Relaxed structures: P-43m Cu3TaSe4(110) on Pm-3m BaSnO3(110)

1 cell of Cu3TaSe4(110) on 2 of BaSnO3(110), with [001] along [1-10]; the film is strained by +3.8% and +3.8% in the plane and −2.3% along its normal. The learned potential PET-MAD placed the film on the substrate, for up to three pairs of terminations. DFT then relaxed up to 6 Å on each side of the interface, with the rest of the substrate held and the rest of the film rigid, and the same atoms of each slab alone.

The interface (14 Ba, 15 Cu, 42 O, 20 Se, 14 Sn and 5 Ta atoms), relaxed in r2SCAN+rVV10:
110
Lattice="0 5.8312 0 -8.2465 0 0 0 0 53.76" pbc="T T F"
O -6.184 4.471 7.007
O -2.061 4.471 7.007
Ba -8.245 5.684 8.015
Ba -4.122 5.684 8.015
O -8.245 2.621 8.159
O -4.122 2.621 8.159
Sn -6.183 2.974 8.256
Sn -2.06 2.974 8.256
O -6.185 1.304 9.455
O -2.061 1.304 9.455
O -6.188 4.23 9.827
O -2.065 4.23 9.827
O -4.124 0.017 11.086
O -0.001 0.017 11.086
Ba -4.126 2.889 11.137
Ba -0.003 2.889 11.137
Sn -6.185 5.826 11.09
Sn -2.062 5.826 11.09
O -6.185 1.458 12.559
O -2.062 1.458 12.559
O -6.185 4.373 12.559
O -2.062 4.373 12.559
Ba -4.123 0 14.017
Ba 0 0 14.017
Sn -6.185 2.916 14.017
O -4.123 2.916 14.017
Sn -2.062 2.916 14.017
O 0 2.916 14.017
O -6.185 1.458 15.475
O -2.062 1.458 15.475
O -6.185 4.373 15.475
O -2.062 4.373 15.475
Sn -6.185 0 16.933
O -4.123 0 16.933
Sn -2.062 0 16.933
O 0 0 16.933
Ba -4.123 2.916 16.933
Ba 0 2.916 16.933
O -6.185 1.458 18.39
O -2.062 1.458 18.39
O -6.185 4.373 18.39
O -2.062 4.373 18.39
Ba -4.123 0 19.848
Ba 0 0 19.848
Sn -6.185 2.916 19.848
O -4.123 2.916 19.848
Sn -2.062 2.916 19.848
O 0 2.916 19.848
O -6.185 1.458 21.306
O -2.062 1.458 21.306
O -6.185 4.373 21.306
O -2.062 4.373 21.306
O -4.127 0.061 22.681
Ba -4.096 2.897 22.748
Ba -0.022 2.903 22.698
O -8.244 5.796 22.814
Sn -6.166 5.83 22.758
Sn -2.086 5.826 22.781
O -6.011 4.35 24.128
O -2.194 4.35 24.21
O -2.093 1.355 24.311
O -6.183 1.295 24.404
O -8.227 2.984 25.303
Sn -6.186 2.968 25.553
O -4.149 2.716 25.717
Sn -2.061 2.925 25.659
Ba -0.018 5.729 25.691
Ba -4.163 5.747 25.929
O -6.362 4.205 27.064
O -2.149 4.528 27.073
Se -1.294 1.884 27.911
Cu -7.731 3.498 28.242
Ta -2.135 4.118 29.004
Se -4.215 5.448 29.353
Se -0.12 5.386 29.611
Cu -2.262 0.776 29.934
Se -6.293 2.429 31.216
Se -2.249 2.674 31.225
Cu -4.291 3.909 31.189
Cu -0.121 3.743 31.31
Cu -6.292 0.948 33.21
Ta -6.288 3.873 33.205
Se -4.303 5.296 33.208
Se -0.03 5.302 33.208
Se -2.158 2.433 35.113
Cu -4.223 3.814 35.148
Cu -0.095 3.816 35.147
Se -6.284 2.434 35.181
Cu -2.169 0.948 37.091
Ta -2.165 3.873 37.086
Se -4.153 5.302 37.088
Se -0.179 5.296 37.089
Se -6.282 2.433 38.994
Cu -4.218 3.816 39.028
Cu -0.1 3.814 39.029
Se -2.161 2.434 39.062
Cu -6.292 0.948 40.972
Ta -6.288 3.873 40.967
Se -4.303 5.296 40.969
Se -0.03 5.302 40.969
Se -6.29 2.434 42.943
Se -2.201 2.451 42.869
Cu -0.125 3.764 42.867
Cu -4.254 3.862 42.929
Cu -2.134 0.934 44.797
Se -0.129 5.293 44.77
Ta -2.174 3.856 44.871
Se -4.096 5.3 44.888
Cu -0.076 3.602 46.366
Se -1.954 2.332 46.799

The strained slab of P-43m Cu3TaSe4(110) alone (15 Cu, 20 Se and 5 Ta atoms), relaxed in r2SCAN+rVV10:
40
Lattice="0 5.8312 0 -8.2465 0 0 0 0 33.6" pbc="T T F"
Se -1.516 2.358 7.21
Se -4.085 5.232 8.722
Ta -2.053 3.905 8.946
Cu -2.264 0.919 9.077
Se -0.095 5.36 9.056
Cu -0.029 1.939 9.26
Se -6.307 2.427 10.786
Cu -4.28 3.951 10.755
Cu -0.174 3.843 10.919
Se -2.271 2.524 11.008
Cu -6.296 0.96 12.789
Ta -6.293 3.885 12.784
Se -4.307 5.308 12.786
Se -0.034 5.314 12.786
Se -2.163 2.445 14.692
Cu -4.228 3.826 14.726
Cu -0.099 3.828 14.726
Se -6.289 2.446 14.76
Cu -2.173 0.96 16.67
Ta -2.169 3.885 16.665
Se -4.158 5.314 16.667
Se -0.184 5.308 16.667
Se -6.286 2.445 18.573
Se -2.166 2.446 18.641
Cu -4.223 3.828 18.607
Cu -0.104 3.826 18.607
Ta -6.293 3.885 20.545
Se -4.307 5.308 20.548
Se -0.034 5.314 20.548
Cu -6.296 0.96 20.55
Se -2.205 2.462 22.448
Cu -0.129 3.775 22.446
Se -6.295 2.446 22.522
Cu -4.258 3.874 22.507
Se -0.133 5.304 24.348
Cu -2.138 0.945 24.375
Ta -2.179 3.867 24.449
Se -4.1 5.312 24.466
Cu -0.08 3.614 25.945
Se -1.958 2.344 26.377
